Relaxed structures from a DFT study of a free-standing 1.81 nm thick (110) film of MoSi2 (I4/mmm); 8 atomic layers, with 5.6 O atoms/nm² adsorbed in an ordered layer on the top face

They can include metastable forms, forms that only their symmetry keeps from distorting, and reference structures, such as a clean host or a free molecule. Many lattices were held, and may come from another functional.

A film (8 Mo, 1 O and 16 Si atoms), relaxed in PBEsol:
25
Lattice="4.5187 0 0 2.2478 3.9199 0 0 0 30.9" pbc="T T F"
Si 1.095 0.637 7.538
Si 5.671 3.287 7.536
Mo 3.383 1.963 7.64
Mo 4.518 0.004 9.827
Si 2.269 1.319 9.772
Si 4.496 2.609 9.771
Si 1.119 0.654 12.042
Si 5.645 3.277 12.042
Mo 3.382 1.966 12.063
Mo 4.516 0.008 14.315
Si 2.264 1.321 14.297
Si 4.497 2.615 14.297
Si 1.11 0.657 16.553
Mo 3.378 1.97 16.575
Si 5.645 3.284 16.553
Mo 4.512 0.013 18.836
Si 2.257 1.324 18.807
Si 4.496 2.621 18.806
Si 1.112 0.663 21.076
Mo 3.375 1.974 21.081
Si 5.638 3.285 21.076
Si 2.287 1.347 23.331
Si 4.462 2.607 23.33
Mo 4.51 0.017 23.692
O 4.513 0.02 25.383

A film (8 Mo, 1 O and 16 Si atoms), relaxed in PBEsol:
25
Lattice="4.5187 0 0 2.2478 3.9199 0 0 0 30.9" pbc="T T F"
Si 1.048 0.614 7.595
Si 5.617 3.26 7.595
Mo 3.332 1.937 7.684
Si 2.22 1.293 9.825
Si 4.444 2.581 9.825
Mo 6.716 3.897 9.871
Si 1.069 0.627 12.096
Mo 3.332 1.938 12.105
Si 5.595 3.249 12.096
Si 2.214 1.292 14.351
Si 4.448 2.586 14.351
Mo 6.714 3.899 14.354
Si 1.064 0.629 16.606
Mo 3.33 1.942 16.604
Si 5.595 3.254 16.606
Si 2.21 1.296 18.862
Si 4.447 2.592 18.862
Mo 6.712 3.903 18.852
Si 1.052 0.648 21.115
Mo 3.318 1.962 21.103
Si 5.585 3.274 21.115
Mo 2.252 3.801 23.262
Si 2.3 1.14 23.38
Si 4.537 2.436 23.38
O 3.111 2.319 24.532

A film (8 Mo, 1 O and 16 Si atoms), relaxed in r2SCAN:
25
Lattice="4.5187 0 0 2.2478 3.9199 0 0 0 30.9" pbc="T T F"
Si 1.049 0.616 7.566
Mo 3.331 1.938 7.642
Si 5.614 3.261 7.566
Si 2.22 1.295 9.796
Si 4.442 2.582 9.796
Mo 6.715 3.899 9.838
Si 1.067 0.628 12.08
Mo 3.331 1.939 12.086
Si 5.595 3.251 12.08
Si 2.214 1.293 14.344
Si 4.447 2.587 14.344
Mo 6.714 3.9 14.347
Si 1.064 0.627 16.61
Mo 3.331 1.94 16.61
Si 5.597 3.253 16.61
Si 2.214 1.293 18.876
Si 4.447 2.587 18.876
Mo 6.714 3.899 18.871
Si 1.05 0.633 21.141
Mo 3.323 1.953 21.135
Si 5.599 3.269 21.141
Mo 2.241 3.82 23.309
Si 2.273 1.179 23.396
Si 4.516 2.479 23.396
O 3.152 2.249 24.57

A film (8 Mo, 1 O and 16 Si atoms), relaxed in PBEsol:
25
Lattice="4.5187 0 0 2.2478 3.9199 0 0 0 30.9" pbc="T T F"
Si 1.096 0.639 7.561
Si 5.668 3.287 7.562
Mo 3.382 1.963 7.652
Mo 4.518 0.005 9.841
Si 2.271 1.32 9.792
Si 4.495 2.609 9.793
Si 1.12 0.655 12.066
Mo 3.383 1.966 12.077
Si 5.647 3.277 12.065
Mo 4.52 0.008 14.328
Si 2.267 1.321 14.324
Si 4.501 2.615 14.321
Si 1.118 0.654 16.578
Mo 3.384 1.967 16.58
Si 5.65 3.28 16.583
Mo 0.002 0.003 18.832
Si 2.267 1.315 18.83
Si 4.503 2.61 18.849
Si 1.138 0.651 21.109
Mo 3.398 1.967 21.077
Si 5.657 3.264 21.089
Mo 2.267 3.903 23.242
Si 4.521 2.764 23.338
Si 2.297 1.41 23.446
O 5.227 1.543 24.444

A film (8 Mo, 1 O and 16 Si atoms), relaxed in r2SCAN:
25
Lattice="4.5187 0 0 2.2478 3.9199 0 0 0 30.9" pbc="T T F"
Si 1.1 0.643 7.538
Si 5.667 3.288 7.538
Mo 3.383 1.966 7.616
Mo 4.519 0.006 9.811
Si 2.272 1.322 9.769
Si 4.495 2.61 9.769
Si 1.119 0.654 12.054
Mo 3.383 1.965 12.059
Si 5.648 3.277 12.053
Mo 4.519 0.005 14.321
Si 2.267 1.317 14.319
Si 4.501 2.612 14.317
Si 1.117 0.65 16.584
Mo 3.383 1.963 16.584
Si 5.65 3.275 16.587
Mo 0.001 0 18.847
Si 2.267 1.313 18.841
Si 4.502 2.607 18.862
Si 1.138 0.647 21.129
Mo 3.399 1.964 21.101
Si 5.656 3.262 21.114
Mo 2.263 3.903 23.271
Si 4.514 2.765 23.366
Si 2.29 1.408 23.467
O 5.244 1.572 24.461
